Relaxed structures from a DFT study of the fcc Cu(111) / fcc Ir(111) junction

They can include metastable forms and reference structures, such as a clean host or a free molecule. Learned potentials proposed many of the starting structures, and made any amorphous part.

The stack (Cu64Ir60), relaxed in r2SCAN under constraints:
124
Lattice="9.2675 0 0 -4.6338 8.0259 0 0 0 33" pbc="T T F"
Cu 5.347 0.206 6.5
Cu 2.852 0.823 6.5
Cu 0.356 1.441 6.5
Cu 7.129 2.058 6.5
Cu 4.634 2.675 6.5
Cu 2.139 3.293 6.5
Cu -0.356 3.91 6.5
Cu 6.416 4.527 6.5
Cu 3.921 5.145 6.5
Cu 1.426 5.762 6.5
Cu -1.069 6.38 6.5
Cu -3.564 6.997 6.5
Cu 3.208 7.614 6.5
Cu 1.426 0.412 8.54
Cu 8.198 1.029 8.54
Cu 5.703 1.646 8.54
Cu 3.208 2.264 8.54
Cu 0.713 2.881 8.54
Cu -1.782 3.498 8.54
Cu 4.99 4.116 8.54
Cu 2.495 4.733 8.54
Cu 0 5.351 8.54
Cu -2.495 5.968 8.54
Cu 4.277 6.585 8.54
Cu 1.782 7.203 8.54
Cu -0.713 7.82 8.54
Cu 4.267 1.167 10.541
Cu 0.028 0.027 10.579
Cu 6.783 0.621 10.559
Cu 1.798 1.844 10.598
Cu -0.727 2.479 10.585
Cu 6.019 3.092 10.551
Cu 3.542 3.712 10.582
Cu 1.075 4.304 10.578
Cu -1.461 4.93 10.568
Cu 5.337 5.578 10.583
Cu 2.89 6.188 10.571
Cu 0.365 6.738 10.562
Cu -2.145 7.382 10.581
Cu 4.523 2.511 12.518
Cu 5.424 0.069 12.568
Cu 2.839 0.728 12.641
Cu 7.009 2.123 12.585
Cu -0.393 4.005 12.601
Cu 6.325 4.519 12.622
Cu 1.592 5.739 12.584
Cu -1.063 6.356 12.623
Cu 3.301 7.713 12.603
Cu 0.313 1.547 12.65
Cu 2.129 3.263 12.666
Cu 3.968 5.112 12.667
Cu -3.553 7.033 12.684
Cu 2.833 1.933 14.743
Ir 0.509 3.1 14.742
Ir 5.203 3.262 14.712
Cu -1.794 4.522 14.727
Cu 2.776 4.558 14.747
Ir 0.385 5.891 14.72
Cu 0.437 0.402 14.787
Cu 5.061 0.593 14.812
Cu 7.48 1.707 14.841
Cu 5.112 5.879 14.771
Cu 2.699 7.14 14.805
Cu -1.914 7.253 14.757
Cu 2.002 0.501 16.856
Cu 6.689 0.492 16.903
Ir -0.279 1.836 16.935
Ir 4.347 1.864 16.905
Ir 2.014 3.17 16.921
Ir 6.65 3.175 16.903
Ir -0.291 4.499 16.872
Ir 4.336 4.53 16.897
Ir -2.612 5.891 16.91
Ir 1.984 5.886 16.923
Ir -0.292 7.238 16.906
Cu 4.322 7.22 16.873
Ir 3.564 0.524 19.121
Ir 8.208 0.517 19.136
Ir 1.251 1.834 19.132
Ir 5.887 1.85 19.128
Ir -1.075 3.188 19.119
Ir 3.565 3.194 19.117
Ir 1.244 4.529 19.123
Ir 5.872 4.546 19.106
Ir -1.073 5.882 19.104
Ir 3.559 5.881 19.106
Ir -3.383 7.209 19.124
Ir 1.262 7.218 19.125
Ir 0.479 0.517 21.355
Ir 5.111 0.521 21.355
Ir 2.796 1.862 21.365
Ir 7.43 1.854 21.36
Ir 0.477 3.189 21.365
Ir 5.113 3.194 21.366
Ir -1.844 4.538 21.35
Ir 2.789 4.534 21.351
Ir 0.478 5.87 21.356
Ir 5.113 5.872 21.356
Ir -1.84 7.206 21.367
Ir 2.792 7.205 21.371
Ir 2.019 0.52 23.58
Ir 6.653 0.52 23.58
Ir -0.298 1.857 23.58
Ir 4.336 1.857 23.58
Ir 2.019 3.195 23.58
Ir 6.653 3.195 23.58
Ir -0.298 4.533 23.58
Ir 4.336 4.533 23.58
Ir -2.615 5.87 23.58
Ir 2.019 5.87 23.58
Ir -0.298 7.208 23.58
Ir 4.336 7.208 23.58
Ir 3.563 0.52 25.818
Ir 8.197 0.52 25.818
Ir 1.247 1.857 25.818
Ir 5.88 1.857 25.818
Ir -1.07 3.195 25.818
Ir 3.563 3.195 25.818
Ir 1.247 4.533 25.818
Ir 5.88 4.533 25.818
Ir -1.07 5.87 25.818
Ir 3.563 5.87 25.818
Ir -3.387 7.208 25.818
Ir 1.247 7.208 25.818

The stack (Cu64Ir60), relaxed in r2SCAN under constraints:
124
Lattice="9.2675 0 0 -4.6338 8.0259 0 0 0 33" pbc="T T F"
Cu 5.347 0.206 6.5
Cu 2.852 0.823 6.5
Cu 0.356 1.441 6.5
Cu 7.129 2.058 6.5
Cu 4.634 2.675 6.5
Cu 2.139 3.293 6.5
Cu -0.356 3.91 6.5
Cu 6.416 4.527 6.5
Cu 3.921 5.145 6.5
Cu 1.426 5.762 6.5
Cu -1.069 6.38 6.5
Cu -3.564 6.997 6.5
Cu 3.208 7.614 6.5
Cu 1.426 0.412 8.54
Cu 8.198 1.029 8.54
Cu 5.703 1.646 8.54
Cu 3.208 2.264 8.54
Cu 0.713 2.881 8.54
Cu -1.782 3.498 8.54
Cu 4.99 4.116 8.54
Cu 2.495 4.733 8.54
Cu 0 5.351 8.54
Cu -2.495 5.968 8.54
Cu 4.277 6.585 8.54
Cu 1.782 7.203 8.54
Cu -0.713 7.82 8.54
Cu 6.787 0.613 10.549
Cu 0.026 0.018 10.564
Cu 4.274 1.201 10.577
Cu 1.796 1.84 10.593
Cu -0.737 2.493 10.557
Cu 6.004 3.099 10.56
Cu 3.536 3.687 10.577
Cu 1.059 4.302 10.606
Cu -1.455 4.924 10.593
Cu 5.34 5.564 10.564
Cu 2.855 6.192 10.57
Cu 0.366 6.742 10.564
Cu -2.115 7.389 10.568
Cu 5.423 0.106 12.549
Cu 7.009 2.12 12.543
Cu 0.295 1.573 12.58
Cu 4.528 2.55 12.629
Cu 3.933 5.12 12.553
Cu 1.541 5.748 12.648
Cu -1 6.321 12.632
Cu -3.513 7.006 12.595
Cu 3.312 7.719 12.615
Cu 2.845 0.727 12.666
Cu 2.109 3.251 12.668
Cu -0.414 3.953 12.659
Cu 6.315 4.519 12.665
Ir 0.558 0.404 14.716
Ir 2.783 4.546 14.735
Ir 5.091 5.809 14.735
Cu -1.776 7.208 14.732
Cu 5.092 0.599 14.81
Cu 7.529 1.728 14.784
Cu 2.845 1.928 14.78
Cu 0.517 3.124 14.759
Cu 5.276 3.165 14.796
Cu -1.764 4.508 14.762
Cu 0.43 5.817 14.777
Cu 2.644 7.145 14.818
Ir 2.052 0.493 16.898
Ir 6.677 0.528 16.934
Ir -0.229 1.832 16.894
Ir 4.353 1.852 16.935
Cu 2.047 3.188 16.892
Cu 6.704 3.15 16.867
Ir -0.263 4.457 16.915
Ir 4.367 4.473 16.893
Ir -2.577 5.801 16.89
Cu 2.021 5.818 16.904
Ir -0.272 7.179 16.896
Ir 4.357 7.181 16.906
Ir 3.598 0.49 19.116
Ir 8.219 0.481 19.1
Ir 1.288 1.83 19.129
Ir 5.916 1.831 19.141
Ir -1.031 3.155 19.121
Ir 3.594 3.171 19.128
Ir 1.28 4.497 19.146
Ir 5.919 4.488 19.123
Ir -1.029 5.829 19.083
Ir 3.593 5.824 19.116
Ir -3.358 7.168 19.12
Ir 1.277 7.17 19.116
Ir 2.823 7.172 21.35
Ir 0.508 0.483 21.357
Ir 5.145 0.486 21.368
Ir 2.824 1.816 21.365
Ir 7.457 1.823 21.367
Ir 0.507 3.157 21.359
Ir 5.143 3.166 21.358
Ir -1.801 4.503 21.366
Ir 2.826 4.497 21.365
Ir 0.512 5.834 21.365
Ir 5.143 5.833 21.358
Ir -1.811 7.173 21.35
Ir 2.051 0.485 23.58
Ir 6.684 0.485 23.58
Ir -0.266 1.822 23.58
Ir 4.368 1.822 23.58
Ir 2.051 3.16 23.58
Ir 6.684 3.16 23.58
Ir -0.266 4.498 23.58
Ir 4.368 4.498 23.58
Ir -2.583 5.835 23.58
Ir 2.051 5.835 23.58
Ir -0.266 7.173 23.58
Ir 4.368 7.173 23.58
Ir 3.595 0.485 25.819
Ir 8.229 0.485 25.819
Ir 1.278 1.822 25.819
Ir 5.912 1.822 25.819
Ir -1.038 3.16 25.819
Ir 3.595 3.16 25.819
Ir 1.278 4.498 25.819
Ir 5.912 4.498 25.819
Ir -1.038 5.835 25.819
Ir 3.595 5.835 25.819
Ir -3.355 7.173 25.819
Ir 1.278 7.173 25.819

The stack (Cu64Ir60), relaxed in r2SCAN under constraints:
124
Lattice="9.2675 0 0 -4.6338 8.0259 0 0 0 33" pbc="T T F"
Cu 5.347 0.206 6.5
Cu 2.852 0.823 6.5
Cu 0.356 1.441 6.5
Cu 7.129 2.058 6.5
Cu 4.634 2.675 6.5
Cu 2.139 3.293 6.5
Cu -0.356 3.91 6.5
Cu 6.416 4.527 6.5
Cu 3.921 5.145 6.5
Cu 1.426 5.762 6.5
Cu -1.069 6.38 6.5
Cu -3.564 6.997 6.5
Cu 3.208 7.614 6.5
Cu 1.426 0.412 8.54
Cu 8.198 1.029 8.54
Cu 5.703 1.646 8.54
Cu 3.208 2.264 8.54
Cu 0.713 2.881 8.54
Cu -1.782 3.498 8.54
Cu 4.99 4.116 8.54
Cu 2.495 4.733 8.54
Cu 0 5.351 8.54
Cu -2.495 5.968 8.54
Cu 4.277 6.585 8.54
Cu 1.782 7.203 8.54
Cu -0.713 7.82 8.54
Cu 6.805 0.621 10.52
Cu 0.352 6.716 10.536
Cu 0.035 0.027 10.581
Cu 4.272 1.197 10.56
Cu 1.805 1.838 10.605
Cu -0.718 2.481 10.574
Cu 6.01 3.099 10.554
Cu 3.552 3.704 10.61
Cu 1.074 4.295 10.585
Cu -1.472 4.924 10.573
Cu 5.332 5.577 10.589
Cu 2.877 6.189 10.576
Cu -2.138 7.39 10.587
Cu 5.458 0.057 12.452
Cu 7.029 2.108 12.532
Cu 4.554 2.521 12.628
Cu -0.425 3.993 12.606
Cu 6.295 4.52 12.642
Cu 1.569 5.72 12.598
Cu -1.069 6.351 12.624
Cu 3.307 7.708 12.601
Cu 2.88 0.729 12.672
Cu 0.321 1.553 12.652
Cu 2.132 3.259 12.676
Cu 3.942 5.13 12.666
Cu -3.555 7.034 12.683
Ir 0.313 5.87 14.731
Cu 0.415 0.4 14.778
Ir 5.003 0.587 14.753
Cu 7.458 1.752 14.791
Cu 2.786 1.929 14.772
Ir 0.492 3.121 14.752
Cu 5.162 3.308 14.772
Cu -1.853 4.473 14.756
Cu 2.735 4.569 14.766
Cu 5.069 5.857 14.777
Cu 2.646 7.103 14.795
Cu -1.971 7.237 14.758
Cu 1.989 0.481 16.873
Ir 6.604 0.518 16.91
Ir -0.306 1.851 16.909
Ir 4.306 1.882 16.918
Ir 1.986 3.214 16.931
Ir 6.63 3.208 16.92
Ir -0.333 4.554 16.888
Ir 4.307 4.559 16.912
Cu -2.653 5.893 16.864
Cu 1.999 5.868 16.893
Ir -0.319 7.193 16.875
Ir 4.303 7.185 16.919
Ir 3.511 0.523 19.12
Ir 8.166 0.518 19.103
Ir 1.208 1.857 19.136
Ir 5.833 1.861 19.132
Ir -1.114 3.202 19.118
Ir 3.518 3.2 19.121
Ir 1.207 4.545 19.131
Ir 5.844 4.546 19.134
Ir -1.12 5.883 19.121
Ir 3.526 5.873 19.123
Ir -3.429 7.21 19.138
Ir 1.203 7.207 19.124
Ir 0.433 0.521 21.366
Ir 5.062 0.521 21.364
Ir 2.741 1.865 21.367
Ir 7.376 1.856 21.367
Ir 0.426 3.201 21.363
Ir 5.069 3.199 21.369
Ir -1.884 4.534 21.363
Ir 2.742 4.537 21.371
Ir 0.431 5.878 21.36
Ir 5.065 5.872 21.363
Ir -1.884 7.217 21.356
Ir 2.748 7.208 21.365
Ir 1.975 0.524 23.583
Ir 6.609 0.524 23.583
Ir -0.342 1.861 23.583
Ir 4.292 1.861 23.583
Ir 1.975 3.199 23.583
Ir 6.609 3.199 23.583
Ir -0.342 4.537 23.583
Ir 4.292 4.537 23.583
Ir -2.658 5.874 23.583
Ir 1.975 5.874 23.583
Ir -0.342 7.212 23.583
Ir 4.292 7.212 23.583
Ir 3.52 0.524 25.822
Ir 8.154 0.524 25.822
Ir 1.203 1.861 25.822
Ir 5.837 1.861 25.822
Ir -1.114 3.199 25.822
Ir 3.52 3.199 25.822
Ir 1.203 4.537 25.822
Ir 5.837 4.537 25.822
Ir -1.114 5.874 25.822
Ir 3.52 5.874 25.822
Ir -3.431 7.212 25.822
Ir 1.203 7.212 25.822

One of the parted halves (Ir60), relaxed in r2SCAN with the first 24 atoms held:
60
Lattice="9.2675 0 0 -4.6338 8.0259 0 0 0 33" pbc="T T F"
Ir 1.975 0.524 23.583
Ir 6.609 0.524 23.583
Ir -0.342 1.861 23.583
Ir 4.292 1.861 23.583
Ir 1.975 3.199 23.583
Ir 6.609 3.199 23.583
Ir -0.342 4.537 23.583
Ir 4.292 4.537 23.583
Ir -2.658 5.874 23.583
Ir 1.975 5.874 23.583
Ir -0.342 7.212 23.583
Ir 4.292 7.212 23.583
Ir 3.52 0.524 25.822
Ir 8.154 0.524 25.822
Ir 1.203 1.861 25.822
Ir 5.837 1.861 25.822
Ir -1.114 3.199 25.822
Ir 3.52 3.199 25.822
Ir 1.203 4.537 25.822
Ir 5.837 4.537 25.822
Ir -1.114 5.874 25.822
Ir 3.52 5.874 25.822
Ir -3.431 7.212 25.822
Ir 1.203 7.212 25.822
Ir 1.971 0.524 16.924
Ir 6.604 0.524 16.924
Ir -0.346 1.862 16.924
Ir 4.288 1.862 16.924
Ir 1.971 3.199 16.923
Ir 6.604 3.199 16.924
Ir -0.346 4.537 16.924
Ir 4.287 4.537 16.924
Ir -2.663 5.875 16.924
Ir 1.97 5.875 16.923
Ir -0.346 7.212 16.924
Ir 4.288 7.212 16.923
Ir 3.518 0.524 19.119
Ir 8.152 0.524 19.119
Ir 1.201 1.862 19.119
Ir 5.835 1.862 19.119
Ir -1.116 3.199 19.119
Ir 3.518 3.199 19.119
Ir 1.201 4.537 19.119
Ir 5.835 4.537 19.119
Ir -1.116 5.875 19.119
Ir 3.518 5.875 19.119
Ir -3.432 7.212 19.119
Ir 1.202 7.212 19.119
Ir 0.429 0.524 21.355
Ir 5.063 0.524 21.355
Ir 2.746 1.862 21.355
Ir 7.38 1.862 21.355
Ir 0.429 3.199 21.355
Ir 5.063 3.199 21.355
Ir -1.888 4.537 21.355
Ir 2.746 4.537 21.355
Ir 0.429 5.875 21.354
Ir 5.063 5.875 21.355
Ir -1.888 7.213 21.355
Ir 2.746 7.212 21.355
